Relaxed surfaces of LuLiCs2Cl6 (Fm-3m)

Miller indices refer to the conventional cell with roughly a = 10.5 Å. A slab's termination, or an adsorbate's site, needn't be the most stable one. Unless it was free, the lattice is the bulk crystal's, which may come from another functional.

A (111) slab (24 Cl, 8 Cs, 4 Li and 4 Lu atoms), relaxed in r2SCAN:
40
Lattice="7.3648 0 0 0 12.7562 0 0 0 28.4067" pbc="T T F"
Li 0 4.256 9.135
Cl 1.905 5.34 9.533
Cl 5.46 5.34 9.533
Cl 0 2.086 9.64
Cl 3.682 8.49 9.704
Cs 0 8.669 9.729
Cs 3.682 1.967 9.799
Cl 1.823 11.726 9.776
Cl 5.542 11.726 9.776
Lu 3.682 6.428 11.115
Lu 0 12.718 11.197
Cl 3.682 4.26 12.587
Cl 1.824 7.376 12.632
Cl 5.54 7.376 12.632
Cs 3.682 10.631 12.63
Cl 1.805 1.117 12.715
Cl 5.56 1.117 12.715
Cl 0 10.653 12.753
Cs 0 4.246 12.856
Li 3.682 2.063 14.143
Li 0 8.568 14.264
Cs 3.682 6.384 15.551
Cl 1.877 9.513 15.692
Cl 5.487 9.513 15.692
Cl 3.682 12.734 15.654
Cs 0 -0.001 15.777
Cl 1.858 3.254 15.775
Cl 5.507 3.254 15.775
Cl 0 6.37 15.819
Lu 3.682 10.669 17.21
Lu 0 4.202 17.291
Cs 0 8.663 18.607
Cl 1.859 11.66 18.631
Cl 5.505 11.66 18.631
Cs 3.682 1.961 18.678
Cl 0 2.14 18.703
Cl 3.682 8.544 18.767
Cl 1.777 5.29 18.874
Cl 5.587 5.29 18.874
Li 3.682 6.374 19.272

A (111) slab with CO added as an adsorbate (1 C, 24 Cl, 8 Cs, 4 Li, 4 Lu and 1 O atoms), relaxed in r2SCAN with the first 29 atoms held:
42
Lattice="7.3648 0 0 0 12.7562 0 0 0 28.4067" pbc="T T F"
Li 0 4.256 7.885
Cl 1.905 5.34 8.283
Cl 5.46 5.34 8.283
Cl 0 2.086 8.39
Cs 3.682 1.967 8.549
Cl 3.682 8.49 8.454
Cs 0 8.669 8.479
Cl 1.823 11.726 8.526
Cl 5.542 11.726 8.526
Lu 3.682 6.428 9.865
Lu 0 12.718 9.947
Cl 3.682 4.26 11.337
Cl 1.824 7.376 11.382
Cl 5.54 7.376 11.382
Cs 3.682 10.631 11.38
Cl 1.805 1.117 11.465
Cl 5.56 1.117 11.465
Cl 0 10.653 11.503
Cs 0 4.246 11.606
Li 3.682 2.063 12.893
Li 0 8.568 13.014
Cs 3.682 6.384 14.301
Cl 1.877 9.513 14.442
Cl 5.487 9.513 14.442
Cl 3.682 12.734 14.404
Cs 0 -0.001 14.527
Cl 1.858 3.254 14.525
Cl 5.507 3.254 14.525
Cl 0 6.37 14.569
Lu 0 4.207 16.044
Lu 3.682 10.666 15.962
Cs 7.364 8.653 17.317
Cs 3.683 1.97 17.393
Cl 1.859 11.655 17.387
Cl 5.505 11.655 17.387
Cl 0.001 2.144 17.462
Cl 3.682 8.531 17.496
Cl 1.785 5.297 17.608
Cl 5.581 5.296 17.612
Li 3.684 6.38 18.182
C 3.601 6.484 20.451
O 3.525 6.552 21.569

A (111) slab with CO added as an adsorbate (1 C, 24 Cl, 8 Cs, 4 Li, 4 Lu and 1 O atoms), relaxed in r2SCAN with the first 29 atoms held:
42
Lattice="7.3648 0 0 0 12.7562 0 0 0 28.4067" pbc="T T F"
Li 0 4.256 7.885
Cl 1.905 5.34 8.283
Cl 5.46 5.34 8.283
Cl 0 2.086 8.39
Cs 3.682 1.967 8.549
Cl 3.682 8.49 8.454
Cs 0 8.669 8.479
Cl 1.823 11.726 8.526
Cl 5.542 11.726 8.526
Lu 3.682 6.428 9.865
Lu 0 12.718 9.947
Cl 3.682 4.26 11.337
Cl 1.824 7.376 11.382
Cl 5.54 7.376 11.382
Cs 3.682 10.631 11.38
Cl 1.805 1.117 11.465
Cl 5.56 1.117 11.465
Cl 0 10.653 11.503
Cs 0 4.246 11.606
Li 3.682 2.063 12.893
Li 0 8.568 13.014
Cs 3.682 6.384 14.301
Cl 1.877 9.513 14.442
Cl 5.487 9.513 14.442
Cl 3.682 12.734 14.404
Cs 0 -0.001 14.527
Cl 1.858 3.254 14.525
Cl 5.507 3.254 14.525
Cl 0 6.37 14.569
Lu 0 4.203 16.04
Lu 3.684 10.666 15.953
Cs 3.683 1.969 17.43
Cs 0.001 8.652 17.37
Cl 1.864 11.674 17.373
Cl 5.503 11.665 17.38
Cl 7.363 2.139 17.453
Cl 3.681 8.547 17.514
Cl 1.785 5.282 17.621
Cl 5.585 5.288 17.624
Li 3.683 6.379 18.027
C 0.015 10.873 20.122
O 0.047 11.864 20.656
